Relaxed point defects in SrK2Br3Cl (Pmc21)

Each is one defect in a periodic cell, named by the atoms that it adds and removes. Nearby atoms may have rearranged, and its site needn't be the most stable one. Unless it was free, the lattice is the bulk crystal's, which may come from another functional.

One Br vacancy (Br23Cl8K16Sr8, charge -1), relaxed in r2SCAN:
55
Lattice="9.1638 -8.0532 0 -9.1638 -8.0532 0 0 0 -13.4966" pbc="T T T"
Sr 0.152 -10.025 -13.453
Sr 4.427 -10.027 -13.454
Br -6.873 -8.288 -12.858
Br -2.364 -8.267 -12.826
Br 6.94 -8.265 -12.831
K 2.291 -5.782 -11.473
K -2.309 -13.517 -11.184
K 2.29 -13.507 -11.182
K -2.273 -5.463 -11.189
Br -4.647 -11.31 -10.704
Br 0.058 -3.255 -10.706
Br -0.025 -11.273 -10.647
Br 4.606 -11.276 -10.65
Br 0.01 -15.205 -9.533
Br -4.597 -7.149 -9.533
Br -0.025 -7.148 -9.489
Br 4.605 -7.146 -9.483
K -6.877 -9.496 -9.17
K -2.316 -9.479 -9.184
K 2.292 -9.466 -9.187
K 6.892 -9.481 -9.18
Cl -2.3 -12.133 -7.271
Cl 2.288 -12.137 -7.269
Cl -2.283 -4.079 -7.268
Cl 2.29 -4.059 -7.2
Sr -0.002 -13.922 -6.813
Sr -4.583 -5.868 -6.812
Sr 0.006 -5.873 -6.78
Sr 4.574 -5.872 -6.78
Br 2.291 -7.853 -6.13
Br -6.874 -7.849 -6.138
Br -2.309 -7.846 -6.143
Br 6.885 -7.845 -6.139
K -2.299 -10.648 -4.373
K -2.284 -2.594 -4.364
K 2.29 -10.644 -4.335
K 2.291 -2.596 -4.316
Br -0.004 -12.946 -3.955
Br -4.579 -4.894 -3.952
Br -0.007 -4.877 -3.923
Br 4.587 -4.877 -3.926
Br -0.047 -8.972 -2.804
Br 4.623 -8.97 -2.802
Br -4.575 -8.93 -2.766
Br -0.007 -0.874 -2.767
K -6.873 -6.62 -2.354
K 2.289 -6.674 -2.3
K -2.275 -6.611 -2.319
K 6.856 -6.609 -2.32
Cl 2.289 -3.879 -0.683
Cl 2.288 -12.01 -0.539
Cl -2.205 -11.938 -0.532
Cl -2.378 -3.88 -0.543
Sr -4.566 -10.264 -0.053
Sr -0.019 -2.207 -0.054

One Br vacancy (Br23Cl8K16Sr8, atomic moments summing to 0.2 μB), relaxed in r2SCAN:
55
Lattice="9.1638 -8.0532 0 -9.1638 -8.0532 0 0 0 -13.4966" pbc="T T T"
Br -6.873 -8.273 -12.871
Br -2.312 -8.272 -12.841
Br 6.888 -8.271 -12.841
K 2.291 -5.602 -11.301
K 2.289 -13.516 -11.152
K -2.289 -13.517 -11.118
K -2.293 -5.464 -11.121
Br -4.624 -11.286 -10.703
Br 0.009 -11.233 -10.666
Br 4.57 -11.233 -10.667
Br 0.039 -3.234 -10.703
Br 0.011 -15.204 -9.518
Br 0.023 -7.168 -9.531
Br 4.556 -7.168 -9.529
Br -4.595 -7.149 -9.519
K -2.308 -9.473 -9.17
K 6.887 -9.475 -9.168
K -6.874 -9.486 -9.144
K 2.288 -9.498 -9.044
Cl 2.287 -12.151 -7.258
Cl -2.283 -12.148 -7.307
Cl -2.297 -4.095 -7.305
Cl 2.288 -4.076 -7.254
Sr -0.002 -13.937 -6.785
Sr -4.582 -5.881 -6.787
Sr -0.001 -5.861 -6.812
Sr 4.581 -5.858 -6.812
Br -6.873 -7.845 -6.113
Br -2.28 -7.838 -6.143
Br 2.291 -7.812 -6.077
Br 6.857 -7.838 -6.14
K -2.28 -10.626 -4.403
K -2.303 -2.572 -4.4
K 2.289 -2.588 -4.36
K 2.29 -10.642 -4.349
Br -0.029 -4.854 -3.953
Br 4.608 -4.853 -3.953
Br -0.006 -12.918 -3.933
Br -4.578 -4.866 -3.933
Br -4.572 -8.948 -2.769
Br -0.012 -0.892 -2.769
Br -0.005 -8.946 -2.747
Br 4.584 -8.945 -2.746
K 2.289 -6.633 -2.491
K -6.873 -6.633 -2.394
K -2.291 -6.621 -2.367
K 6.87 -6.62 -2.366
Cl 2.288 -3.955 -0.612
Cl -2.262 -11.99 -0.518
Cl 2.289 -11.98 -0.537
Cl -2.319 -3.935 -0.522
Sr -4.587 -10.241 -0.051
Sr 0.03 -10.183 -0.008
Sr 4.549 -10.185 -0.009
Sr 0.002 -2.185 -0.05
